Relaxed structures from a DFT study of Sn on C's site in B4C (Cm)

They can include metastable forms and reference structures, such as a clean host or a free molecule. Learned potentials proposed many of the starting structures, and made any amorphous part.

A periodic cell (B96C23Sn, charge -2), relaxed in HSE06:
120
Lattice="-4.8622 0 8.8409 -8.7521 -5.594 -0.0004 8.7521 -5.594 0.0004" pbc="T T T"
B -4.351 -8.408 0.014
B 0.918 -9.74 0.425
B 0.921 -1.448 0.429
B 0.852 -7.029 0.519
B 5.267 -6.957 0.522
B -3.486 -4.253 0.537
B 0.846 -4.179 0.52
B 5.259 -4.242 0.536
B -3.487 -6.96 0.556
B -6.313 -6.506 1.247
B -6.312 -4.685 1.244
B -0.521 -10.263 1.3
B 2.362 -4.709 1.348
B -1.978 -1.905 1.333
B -0.524 -0.933 1.3
B -1.987 -9.297 1.352
B -4.926 -7.503 1.408
B -2.002 -7.503 1.352
B 3.813 -7.477 1.416
B -0.592 -6.507 1.44
B 2.358 -6.508 1.355
B -0.586 -4.694 1.438
B -4.917 -3.685 1.4
B -1.995 -3.701 1.358
B 3.801 -3.715 1.435
B 1.024 -9.741 2.137
B 1.031 -1.452 2.142
B -3.45 -6.977 2.279
B 0.906 -7.042 2.29
B 5.326 -6.961 2.268
B -3.435 -4.206 2.276
B 0.923 -4.176 2.277
B 5.312 -4.226 2.277
B -8.542 -5.612 2.511
B -6.838 -5.596 2.649
B -2.587 -8.373 2.789
B 1.807 -5.606 2.798
B -2.555 -2.788 2.799
B -4.38 -8.402 2.895
B 0.008 -5.6 2.909
B -4.359 -2.783 2.886
C 0.97 -8.446 3.102
C -3.316 -5.586 3.102
C 5.397 -5.596 3.07
C 1.032 -2.767 3.077
B -4.655 -5.603 3.584
B -0.309 -2.714 3.605
B -0.39 -8.572 3.703
B 4.114 -5.607 3.683
C -1.747 -8.268 4.11
C -6.009 -5.6 4.054
C 2.736 -5.596 4.102
C -1.644 -2.804 4.121
C -5.122 -8.392 4.391
B 1.899 -8.411 4.417
B -2.456 -5.565 4.434
C -0.719 -5.584 4.406
Sn -9.089 -5.369 4.383
C -5.107 -2.789 4.371
B 1.895 -2.795 4.429
B 6.15 -5.56 4.484
B -5.98 -6.961 4.949
B -1.602 -6.969 4.948
B 2.778 -6.967 4.937
B -5.923 -4.225 4.94
B 2.771 -4.234 4.947
B -1.856 -9.583 5.002
B -1.565 -4.162 4.954
B -1.672 -1.473 5.038
B -4.411 -3.677 5.746
B -4.46 -1.893 5.742
B -4.494 -9.283 5.769
B -4.463 -7.482 5.75
B -0.079 -6.501 5.769
B -0.068 -4.707 5.771
B -3.138 -10.29 5.873
B -7.388 -7.559 5.944
B 1.356 -7.497 5.857
B -3.031 -6.475 5.871
B -3.002 -4.665 5.864
B -7.296 -3.686 5.946
B 1.358 -3.726 5.87
B -3.095 -0.889 5.864
B -8.786 -6.646 6.072
B -8.329 -4.92 6.353
B -1.504 -7.009 6.699
B 2.876 -6.975 6.678
B -5.871 -6.946 6.703
B -10.126 -4.168 6.653
B -5.767 -4.221 6.693
B -1.49 -4.18 6.705
B 2.864 -4.214 6.689
B -1.54 -1.446 6.762
B -4.998 -8.376 7.199
B -0.625 -5.599 7.219
B -4.956 -2.792 7.184
B -11.208 -5.574 7.307
B -2.428 -5.594 7.341
B -6.724 -2.781 7.343
B -6.766 -8.406 7.356
B -9.48 -5.635 7.408
C -1.315 -8.384 7.512
C -5.802 -5.575 7.516
C 3.022 -5.597 7.47
B -7.329 -5.484 7.595
C -1.343 -2.843 7.559
B -2.667 -8.416 7.944
B 1.685 -5.594 7.97
B -2.683 -2.828 7.992
C -4.011 -8.364 8.448
C 0.35 -5.596 8.496
C -4.026 -2.828 8.468
C -8.448 -5.63 8.62
C -7.498 -8.394 8.838
C -11.872 -5.59 8.751
B -4.949 -5.606 8.835
C -3.168 -5.601 8.826
B 3.92 -5.596 8.751
B -9.207 -2.795 8.832
C -7.479 -2.811 8.825

A periodic cell (B96C23Sn, charge +4, net moment 2 μB), relaxed in HSE06:
120
Lattice="-4.8622 0 8.8409 -8.7521 -5.594 -0.0004 8.7521 -5.594 0.0004" pbc="T T T"
B -4.319 -8.403 0.008
B -4.321 -2.789 0.009
B 0.923 -9.73 0.46
B -3.477 -6.967 0.521
B 0.904 -7.034 0.496
B 5.271 -6.938 0.527
B 5.277 -4.253 0.523
B -3.476 -4.227 0.523
B 0.904 -4.161 0.497
B 0.926 -1.468 0.455
B -1.973 -9.295 1.347
B -1.976 -7.488 1.344
B -6.314 -6.509 1.269
B 2.388 -6.495 1.339
B -6.315 -4.691 1.265
B 2.389 -4.7 1.338
B -1.979 -3.71 1.35
B -1.976 -1.904 1.345
B -0.532 -10.259 1.367
B -4.924 -7.496 1.392
B 3.812 -7.471 1.409
B -0.55 -6.507 1.415
B -0.551 -4.684 1.413
B -4.922 -3.7 1.394
B 3.815 -3.72 1.412
B -0.529 -0.94 1.364
B 1.03 -9.737 2.18
B 1.029 -1.459 2.178
B -3.429 -6.964 2.264
B 0.95 -7.022 2.257
B 5.33 -6.965 2.276
B -3.434 -4.227 2.263
B 0.95 -4.17 2.259
B 5.332 -4.227 2.271
B -8.532 -5.6 2.618
B -6.819 -5.598 2.671
B -2.569 -8.389 2.783
B 1.827 -5.596 2.779
B -2.574 -2.807 2.786
B -4.374 -8.391 2.882
B 0.034 -5.596 2.89
B -4.372 -2.806 2.884
C 1.039 -8.415 3.083
C -3.312 -5.597 3.086
C 5.482 -5.596 3.103
C 1.037 -2.779 3.083
B -0.329 -8.374 3.518
B 4.12 -5.599 3.538
B -0.328 -2.813 3.523
B -4.649 -5.598 3.583
C -1.658 -8.37 4.107
C -6.007 -5.597 4.067
C 2.78 -5.597 4.062
C -1.658 -2.82 4.105
C -5.128 -8.381 4.371
B 1.905 -8.375 4.405
B -2.445 -5.597 4.401
C -0.708 -5.592 4.383
C -5.128 -2.812 4.371
B 1.905 -2.819 4.404
B 6.268 -5.595 4.478
Sn -8.795 -5.587 4.723
B -5.984 -6.953 4.939
B -1.568 -7 4.93
B 2.798 -6.949 4.916
B -5.982 -4.242 4.939
B -1.573 -4.19 4.928
B 2.797 -4.245 4.915
B -1.805 -9.635 5.035
B -1.801 -1.556 5.032
B -4.5 -9.251 5.727
B -4.464 -7.468 5.745
B -4.464 -3.728 5.747
B -4.497 -1.947 5.723
B 1.378 -7.433 5.844
B -3.021 -6.499 5.846
B -0.052 -6.475 5.752
B -3.022 -4.691 5.844
B -0.052 -4.713 5.752
B 1.378 -3.756 5.845
B -3.18 -10.296 5.862
B -7.374 -7.581 5.929
B -7.371 -3.607 5.933
B -3.177 -0.888 5.864
B -9.038 -7.286 6.342
B -9.043 -3.898 6.347
B -5.873 -6.966 6.714
B -1.488 -6.995 6.674
B 2.901 -6.963 6.688
B -5.872 -4.226 6.712
B -1.491 -4.192 6.675
B 2.897 -4.23 6.683
B -1.796 -9.799 6.782
B -1.788 -1.385 6.78
B -4.947 -8.381 7.2
B -0.606 -5.593 7.223
B -4.947 -2.81 7.201
B -9.507 -5.591 7.317
B -6.727 -8.424 7.377
C -1.141 -8.42 7.413
B -11.335 -5.592 7.371
B -2.408 -5.596 7.355
B -6.723 -2.769 7.38
C -1.135 -2.759 7.411
C -5.759 -5.596 7.532
C 3.043 -5.594 7.491
B -2.554 -2.824 7.837
B -2.553 -8.383 7.865
B -7.091 -5.597 8.048
B 1.698 -5.596 7.979
C -3.905 -8.375 8.427
C -3.898 -2.822 8.423
C -8.465 -5.594 8.49
C 0.357 -5.595 8.489
C -7.465 -8.408 8.833
C -11.9 -5.598 8.823
B -4.851 -5.598 8.832
C -3.128 -5.596 8.821
C -7.463 -2.783 8.837
B -4.852 -0.009 8.805

A periodic cell (B96C23Sn, charge +3, net moment 1 μB), relaxed in HSE06:
120
Lattice="-4.8622 0 8.8409 -8.7521 -5.594 -0.0004 8.7521 -5.594 0.0004" pbc="T T T"
B -4.319 -8.401 0
B -4.324 -2.791 0.011
C -2.604 -2.782 0
B 0.923 -9.728 0.459
B -3.476 -6.961 0.524
B 0.903 -7.031 0.494
B 5.27 -6.939 0.529
B 5.278 -4.25 0.522
B -3.481 -4.23 0.531
B 0.901 -4.156 0.497
B 0.922 -1.461 0.457
B -1.972 -9.294 1.347
B -1.977 -7.489 1.345
B -6.315 -6.506 1.27
B 2.385 -6.491 1.338
B -6.313 -4.689 1.262
B 2.387 -4.696 1.337
B -0.528 -10.253 1.366
B -4.923 -7.495 1.39
B 3.81 -7.469 1.41
B -0.552 -6.504 1.414
B -0.555 -4.681 1.413
B -4.926 -3.694 1.395
B -1.985 -3.706 1.353
B 3.817 -3.719 1.41
B -1.978 -1.902 1.352
B -0.53 -0.93 1.369
B 1.034 -9.731 2.175
B 1.026 -1.449 2.18
B -3.43 -6.968 2.264
B 0.948 -7.017 2.256
B 5.326 -6.966 2.28
B -3.439 -4.225 2.266
B 0.946 -4.164 2.261
B 5.334 -4.229 2.271
B -8.527 -5.581 2.619
B -6.817 -5.591 2.668
B -2.567 -8.391 2.783
B 1.827 -5.591 2.779
B -2.583 -2.812 2.794
B -4.371 -8.394 2.88
B 0.033 -5.594 2.888
B -4.379 -2.804 2.885
C 1.037 -8.408 3.08
C -3.315 -5.6 3.088
C 5.486 -5.598 3.11
C 1.027 -2.772 3.088
B -0.328 -8.394 3.526
B -0.339 -2.813 3.544
B -4.649 -5.592 3.589
B 4.127 -5.604 3.553
C -1.659 -8.379 4.105
C -6.007 -5.592 4.068
C 2.78 -5.594 4.062
C -1.676 -2.838 4.1
C -5.125 -8.384 4.369
B 1.899 -8.371 4.411
B -2.446 -5.605 4.405
C -0.709 -5.597 4.384
C -5.133 -2.81 4.374
B 1.905 -2.814 4.407
B -2.472 -0.018 4.484
Sn -8.83 -5.623 4.676
B -5.98 -6.952 4.94
B -1.566 -7.009 4.931
B 2.793 -6.945 4.922
B -5.991 -4.238 4.943
B -1.579 -4.195 4.926
B 2.798 -4.241 4.916
B -1.801 -9.641 5.04
B -1.726 -1.568 5.055
B -4.492 -9.26 5.728
B -4.459 -7.475 5.744
B -0.055 -4.713 5.749
B -4.469 -3.722 5.745
B -4.501 -1.933 5.726
B 1.379 -7.428 5.848
B -3.017 -6.506 5.847
B -0.054 -6.478 5.753
B -3.025 -4.696 5.846
B 1.376 -3.747 5.843
B -3.172 -10.321 5.87
B -7.369 -7.569 5.926
B -7.385 -3.594 5.934
B -3.153 -0.931 5.85
B -9.042 -7.196 6.292
B -9.027 -3.937 6.339
B -5.868 -6.965 6.71
B -1.483 -7.006 6.675
B 2.896 -6.958 6.686
B -5.879 -4.22 6.709
B -1.492 -4.191 6.674
B 2.895 -4.225 6.682
B -1.775 -9.816 6.776
B -1.79 -1.396 6.794
B -4.945 -8.381 7.197
B -0.608 -5.595 7.22
B -4.956 -2.803 7.2
B -9.467 -5.636 7.291
B -2.408 -5.599 7.35
B -6.728 -8.416 7.371
C -1.145 -8.431 7.42
B -11.304 -5.602 7.385
B -6.731 -2.761 7.376
C -1.149 -2.768 7.415
C -5.759 -5.592 7.529
C 3.043 -5.588 7.492
B -2.566 -2.803 7.838
B -2.551 -8.408 7.873
B -7.096 -5.594 8.034
B 1.698 -5.598 7.975
C -3.905 -8.373 8.425
C -3.909 -2.816 8.424
C -8.457 -5.586 8.509
C 0.357 -5.596 8.489
C -7.466 -8.404 8.831
C -11.903 -5.59 8.819
B -4.854 -5.594 8.831
C -3.129 -5.593 8.819
B 3.9 -5.596 8.807

A periodic cell (B96C23Sn, charge +3, net moment 1 μB), relaxed in DD-RSH-CAM:
120
Lattice="-4.8622 0 8.8409 -8.7521 -5.594 -0.0004 8.7521 -5.594 0.0004" pbc="T T T"
B -4.319 -8.402 -0.001
B -4.324 -2.791 0.011
C -2.604 -2.782 -0.001
B 0.923 -9.727 0.458
B -3.478 -6.96 0.524
B 0.902 -7.033 0.494
B 5.269 -6.938 0.529
B 5.278 -4.252 0.521
B -3.483 -4.231 0.531
B 0.9 -4.154 0.497
B 0.921 -1.462 0.457
B -1.973 -9.294 1.347
B -1.977 -7.488 1.345
B -6.315 -6.506 1.27
B 2.385 -6.491 1.337
B -6.313 -4.689 1.261
B 2.387 -4.696 1.337
B -0.53 -10.251 1.365
B -4.924 -7.495 1.39
B 3.808 -7.467 1.41
B -0.553 -6.505 1.414
B -0.556 -4.68 1.414
B -4.927 -3.695 1.395
B -1.985 -3.708 1.353
B 3.816 -3.72 1.411
B -1.978 -1.903 1.351
B -0.532 -0.931 1.368
B 1.034 -9.729 2.175
B 1.026 -1.451 2.181
B -3.43 -6.966 2.265
B 0.949 -7.019 2.257
B 5.327 -6.965 2.281
B -3.438 -4.227 2.266
B 0.947 -4.163 2.262
B 5.335 -4.231 2.272
B -8.529 -5.581 2.617
B -6.818 -5.592 2.669
B -2.568 -8.39 2.784
B 1.827 -5.591 2.78
B -2.583 -2.812 2.796
B -4.373 -8.394 2.882
B 0.032 -5.594 2.891
B -4.38 -2.804 2.887
C 1.038 -8.408 3.08
C -3.314 -5.6 3.088
C 5.488 -5.599 3.11
C 1.027 -2.772 3.088
B -0.328 -8.398 3.527
B -0.339 -2.809 3.546
B -4.649 -5.592 3.59
B 4.128 -5.604 3.553
C -1.66 -8.378 4.104
C -6.008 -5.592 4.067
C 2.781 -5.594 4.061
C -1.677 -2.838 4.1
C -5.126 -8.384 4.367
B 1.899 -8.37 4.409
B -2.446 -5.605 4.404
C -0.709 -5.597 4.382
C -5.133 -2.81 4.372
B 1.905 -2.815 4.405
B -2.466 -0.018 4.481
Sn -8.814 -5.619 4.685
B -5.981 -6.951 4.939
B -1.567 -7.01 4.93
B 2.792 -6.944 4.921
B -5.991 -4.239 4.942
B -1.58 -4.194 4.925
B 2.798 -4.243 4.915
B -1.8 -9.639 5.039
B -1.724 -1.568 5.053
B -4.492 -9.26 5.727
B -4.459 -7.474 5.743
B -0.055 -4.713 5.748
B -4.469 -3.723 5.744
B -4.5 -1.933 5.725
B 1.378 -7.426 5.847
B -3.019 -6.507 5.846
B -0.054 -6.478 5.752
B -3.026 -4.695 5.845
B 1.375 -3.749 5.842
B -3.152 -0.933 5.849
B -3.172 -10.321 5.869
B -7.368 -7.568 5.926
B -7.385 -3.594 5.934
B -9.04 -7.201 6.293
B -9.025 -3.932 6.34
B -5.867 -6.964 6.71
B -1.482 -7.007 6.676
B 2.897 -6.956 6.686
B -5.879 -4.222 6.71
B -1.492 -4.19 6.675
B 2.896 -4.227 6.682
B -1.775 -9.814 6.777
B -1.789 -1.398 6.794
B -4.944 -8.381 7.197
B -0.608 -5.595 7.222
B -4.955 -2.803 7.201
B -9.466 -5.636 7.291
B -6.728 -8.417 7.374
C -1.144 -8.427 7.422
B -11.304 -5.603 7.387
B -2.409 -5.599 7.353
B -6.731 -2.76 7.379
C -1.148 -2.771 7.417
C -5.758 -5.592 7.53
C 3.044 -5.588 7.492
B -2.567 -2.802 7.836
B -2.552 -8.409 7.872
B -7.097 -5.594 8.033
B 1.699 -5.598 7.975
C -3.906 -8.372 8.425
C -3.91 -2.816 8.424
C -8.457 -5.586 8.508
C 0.357 -5.596 8.488
C -7.466 -8.404 8.83
C -11.904 -5.59 8.818
B -4.855 -5.594 8.83
C -3.13 -5.593 8.819
B 3.899 -5.596 8.806

A periodic cell (B96C23Sn, charge +2), relaxed in DD-RSH-CAM:
120
Lattice="-4.8622 0 8.8409 -8.7521 -5.594 -0.0004 8.7521 -5.594 0.0004" pbc="T T T"
B -4.335 -2.78 0.018
B 4.413 -2.831 0.024
B 0.92 -9.74 0.416
B 0.914 -1.465 0.417
B -3.486 -6.971 0.537
B 0.866 -7.036 0.513
B 5.265 -6.941 0.537
B 5.274 -4.258 0.538
B -3.482 -4.23 0.533
B 0.864 -4.166 0.516
B -6.308 -6.522 1.237
B -6.305 -4.69 1.233
B -0.524 -10.255 1.295
B -1.968 -9.299 1.34
B 2.374 -6.501 1.341
B 2.377 -4.701 1.341
B -1.971 -1.906 1.335
B -0.524 -0.945 1.294
B -4.917 -7.509 1.407
B -1.986 -7.498 1.352
B 3.815 -7.469 1.435
B -0.571 -6.506 1.432
B -0.57 -4.693 1.433
B -4.915 -3.696 1.406
B -1.986 -3.705 1.354
B 3.822 -3.73 1.445
B 1.037 -9.737 2.124
B 1.036 -1.464 2.126
B -3.429 -6.976 2.277
B 0.936 -7.027 2.268
B -3.43 -4.227 2.274
B 0.937 -4.173 2.27
B 5.346 -4.23 2.292
B -3.414 -1.377 2.291
B -8.519 -5.601 2.48
B -6.819 -5.602 2.632
B -2.556 -8.386 2.805
B 1.819 -5.6 2.786
B -2.562 -2.81 2.804
B -4.357 -8.399 2.906
B 0.021 -5.6 2.914
B -4.36 -2.809 2.903
C 1.042 -8.437 3.06
C -3.306 -5.601 3.096
C 5.517 -5.602 3.118
C 1.042 -2.764 3.064
B -0.312 -8.368 3.545
B 4.138 -5.607 3.531
B -0.312 -2.826 3.547
B -4.649 -5.602 3.575
C -6.013 -5.601 4.037
C -1.642 -8.353 4.112
C 2.792 -5.599 4.054
C -1.644 -2.844 4.107
C -5.111 -8.388 4.378
B 1.912 -8.396 4.391
Sn -9.02 -5.59 4.368
B -2.451 -5.6 4.424
C -0.712 -5.598 4.404
C -5.112 -2.814 4.375
B 1.913 -2.804 4.393
B 6.176 -5.601 4.532
B -5.971 -6.952 4.925
B 2.802 -6.96 4.91
B -5.971 -4.249 4.923
B 2.801 -4.239 4.911
B -1.573 -7.007 4.95
B -1.578 -4.19 4.951
B -1.684 -9.61 5.092
B -1.673 -1.589 5.094
B -4.482 -9.27 5.747
B -4.457 -7.479 5.746
B -4.458 -3.726 5.747
B -4.48 -1.935 5.743
B 1.357 -7.466 5.825
B -0.062 -6.487 5.763
B -0.065 -4.709 5.762
B 1.357 -3.729 5.829
B -3.087 -10.253 5.914
B -7.37 -7.534 5.888
B -3.018 -6.505 5.859
B -3.021 -4.695 5.858
B -7.369 -3.659 5.887
B -3.08 -0.946 5.912
B -8.924 -6.876 6.104
B -8.935 -4.307 6.111
B -5.876 -6.961 6.693
B -1.488 -7.008 6.702
B 2.871 -6.972 6.665
B -5.879 -4.236 6.688
B -1.492 -4.188 6.703
B 2.868 -4.227 6.665
B -1.657 -9.74 6.816
B -1.648 -1.467 6.817
B -4.994 -8.38 7.19
B -0.614 -5.596 7.224
B -4.997 -2.817 7.19
B -9.407 -5.598 7.285
B -2.419 -5.6 7.342
B -6.77 -2.786 7.348
B -6.77 -8.413 7.352
B -11.212 -5.604 7.366
C -5.754 -5.597 7.522
C 3.013 -5.597 7.46
C -1.309 -8.339 7.566
C -1.328 -2.862 7.575
B -2.67 -8.352 7.989
B -7.09 -5.6 8.03
B 1.679 -5.6 7.976
B -2.684 -2.862 7.995
C -4.027 -8.365 8.443
C -4.039 -2.837 8.446
C -8.433 -5.603 8.541
C 0.346 -5.599 8.503
B 3.907 -5.606 8.744
C -7.49 -8.409 8.828
C -11.885 -5.602 8.768
B -4.868 -5.601 8.837
C -3.142 -5.599 8.821
C -7.482 -2.791 8.831

A periodic cell (B96C23Sn, charge +1, net moment 1 μB), relaxed in DD-RSH-CAM:
120
Lattice="-4.8622 0 8.8409 -8.7521 -5.594 -0.0004 8.7521 -5.594 0.0004" pbc="T T T"
B -4.34 -8.417 0.022
B -0.007 -5.597 0.002
B -4.34 -2.778 0.019
B 0.927 -9.736 0.402
B 0.926 -1.46 0.403
B -3.479 -6.97 0.547
B 0.863 -7.03 0.523
B 5.269 -6.942 0.539
B 5.273 -4.25 0.54
B -3.477 -4.223 0.544
B 0.862 -4.163 0.524
B -6.302 -6.517 1.235
B -6.301 -4.685 1.232
B -0.516 -10.25 1.258
B -1.966 -9.296 1.337
B 2.379 -4.696 1.349
B -1.968 -1.901 1.332
B -0.517 -0.942 1.259
B -4.91 -7.502 1.414
B -1.981 -7.498 1.36
B 3.821 -7.47 1.441
B -0.572 -6.5 1.44
B 2.377 -6.499 1.35
B -0.571 -4.689 1.439
B -4.911 -3.69 1.413
B -1.983 -3.698 1.361
B 3.824 -3.72 1.448
B 1.037 -9.732 2.113
B 1.039 -1.462 2.113
B -3.423 -6.975 2.286
B 0.935 -7.023 2.276
B 5.341 -6.967 2.291
B -3.424 -4.219 2.284
B 0.936 -4.168 2.277
B 5.346 -4.226 2.292
B -8.52 -5.598 2.423
B -6.826 -5.598 2.633
B -2.546 -8.389 2.811
B 1.815 -5.596 2.795
B -2.549 -2.801 2.809
B -4.351 -8.395 2.911
B 0.017 -5.596 2.92
B -4.353 -2.8 2.908
C 1.043 -8.437 3.061
C -3.307 -5.596 3.106
C 5.467 -5.596 3.112
C 1.045 -2.756 3.065
B -0.302 -8.375 3.57
B -4.653 -5.598 3.582
B 4.105 -5.6 3.556
B -0.301 -2.813 3.571
C -6.018 -5.598 4.038
C -1.633 -8.348 4.127
C 2.766 -5.595 4.077
C -1.634 -2.84 4.121
Sn -9.116 -5.594 4.248
C -5.103 -8.385 4.387
B 1.91 -8.405 4.403
B -2.449 -5.596 4.434
C -0.713 -5.594 4.412
C -5.105 -2.808 4.383
B 1.912 -2.789 4.407
B 6.15 -5.593 4.531
B -5.97 -6.95 4.933
B 2.795 -6.965 4.924
B -5.969 -4.244 4.929
B 2.796 -4.228 4.926
B -1.571 -7.001 4.961
B -1.574 -4.188 4.962
B -1.679 -9.621 5.092
B -1.674 -1.573 5.095
B -4.454 -3.716 5.75
B -4.473 -9.273 5.765
B -4.452 -7.481 5.75
B 1.357 -7.476 5.841
B -0.064 -6.49 5.775
B -0.064 -4.702 5.774
B 1.357 -3.712 5.846
B -4.472 -1.924 5.758
B -3.065 -10.248 5.926
B -7.378 -7.518 5.908
B -3.017 -6.5 5.868
B -3.017 -4.689 5.866
B -7.377 -3.671 5.903
B -3.062 -0.938 5.923
B -8.851 -6.683 6.057
B -8.856 -4.51 6.059
B -5.874 -6.961 6.694
B -1.489 -7.008 6.71
B 2.871 -6.973 6.667
B -5.875 -4.231 6.689
B -1.491 -4.181 6.711
B 2.869 -4.219 6.668
B -1.573 -9.728 6.802
B -1.569 -1.464 6.806
B -5.002 -8.378 7.195
B -0.613 -5.594 7.229
B -5.003 -2.813 7.193
B -6.773 -8.409 7.346
B -9.399 -5.594 7.317
B -2.417 -5.595 7.343
B -6.775 -2.784 7.342
B -11.182 -5.596 7.353
C 3.02 -5.596 7.449
C -5.748 -5.594 7.525
C -1.341 -8.34 7.583
C -1.346 -2.85 7.586
B -2.691 -8.328 8.004
B -7.087 -5.597 8.026
B 1.688 -5.595 7.972
B -2.695 -2.869 8.006
C -4.043 -8.353 8.45
C -4.048 -2.841 8.449
C 0.355 -5.595 8.506
C -8.419 -5.598 8.565
B 3.925 -5.6 8.72
C -7.491 -8.401 8.83
C -11.868 -5.596 8.754
C -3.14 -5.596 8.827
C -7.489 -2.792 8.83

A periodic cell (B96C23Sn), relaxed in DD-RSH-CAM:
120
Lattice="-4.8622 0 8.8409 -8.7521 -5.594 -0.0004 8.7521 -5.594 0.0004" pbc="T T T"
B -4.34 -8.412 0.013
B -0.007 -5.597 0.005
B -4.34 -2.783 0.013
B 0.936 -9.736 0.402
B 0.937 -1.457 0.401
B -3.476 -6.968 0.547
B 0.867 -7.03 0.525
B 5.272 -6.945 0.539
B -3.474 -4.224 0.546
B 0.866 -4.162 0.526
B 5.273 -4.247 0.538
B -6.293 -6.511 1.234
B -6.293 -4.686 1.232
B -0.506 -10.253 1.253
B -1.966 -9.299 1.338
B -1.966 -1.898 1.335
B -0.507 -0.938 1.255
B -4.906 -7.5 1.409
B -1.981 -7.5 1.36
B 3.824 -7.477 1.439
B -0.571 -6.501 1.441
B 2.379 -6.5 1.357
B -0.571 -4.688 1.438
B 2.379 -4.695 1.355
B -4.907 -3.69 1.41
B -1.982 -3.696 1.362
B 3.824 -3.713 1.442
B 1.047 -9.733 2.113
B 1.047 -1.459 2.113
B -3.423 -6.977 2.286
B 0.933 -7.025 2.28
B 5.34 -6.964 2.289
B -3.422 -4.216 2.285
B 0.933 -4.166 2.281
B 5.34 -4.229 2.288
B -8.505 -5.596 2.418
B -6.821 -5.596 2.632
B -2.545 -8.393 2.809
B 1.808 -5.595 2.802
B -2.546 -2.799 2.809
B -4.352 -8.396 2.908
B 0.013 -5.596 2.919
B -4.353 -2.797 2.907
C 1.041 -8.439 3.068
C -3.309 -5.596 3.107
C 5.398 -5.597 3.105
C 1.04 -2.753 3.07
B -0.303 -8.401 3.59
B -4.654 -5.597 3.588
B 4.061 -5.597 3.58
B -0.304 -2.789 3.592
C -6.018 -5.597 4.044
C -1.638 -8.345 4.129
C 2.731 -5.595 4.103
C -1.64 -2.847 4.128
Sn -9.19 -5.598 4.218
C -5.104 -8.388 4.391
B 1.906 -8.411 4.416
B -2.451 -5.597 4.436
C -0.715 -5.596 4.413
C -5.105 -2.804 4.39
B 1.906 -2.783 4.417
B 6.155 -5.599 4.516
B -5.973 -6.952 4.938
B 2.786 -6.97 4.939
B -5.973 -4.242 4.937
B 2.787 -4.223 4.939
B -1.573 -7.001 4.962
B -1.575 -4.191 4.963
B -1.694 -9.644 5.067
B -1.697 -1.547 5.063
B -4.47 -9.281 5.776
B -4.454 -7.486 5.752
B -0.066 -6.494 5.779
B -0.065 -4.702 5.777
B -4.455 -3.712 5.754
B -4.47 -1.916 5.773
B -3.074 -10.267 5.912
B -7.385 -7.512 5.929
B 1.355 -7.484 5.857
B -3.019 -6.501 5.872
B -3.019 -4.69 5.869
B -7.387 -3.677 5.928
B 1.355 -3.706 5.859
B -3.075 -0.923 5.915
B -8.808 -6.603 6.027
B -8.81 -4.588 6.025
B -5.872 -6.965 6.697
B -1.491 -7.011 6.711
B 2.869 -6.977 6.677
B -5.874 -4.227 6.696
B -1.491 -4.181 6.711
B 2.869 -4.215 6.676
B -1.538 -9.737 6.773
B -1.537 -1.454 6.771
B -5.002 -8.38 7.198
B -0.615 -5.595 7.23
B -5.003 -2.811 7.198
B -6.77 -8.408 7.346
B -11.174 -5.597 7.339
B -9.392 -5.593 7.316
B -2.417 -5.596 7.345
B -6.771 -2.785 7.346
C -5.748 -5.596 7.529
C 3.026 -5.597 7.452
C -1.341 -8.353 7.57
C -1.338 -2.839 7.569
B -2.689 -8.341 7.99
B -7.094 -5.598 8.013
B 1.694 -5.595 7.972
B -2.688 -2.85 7.985
C -4.037 -8.351 8.45
C -4.035 -2.841 8.448
C 0.359 -5.595 8.503
C -8.416 -5.595 8.57
C -11.851 -5.595 8.75
B 3.939 -5.598 8.715
C -7.488 -8.398 8.832
C -3.139 -5.595 8.832
C -7.489 -2.794 8.831
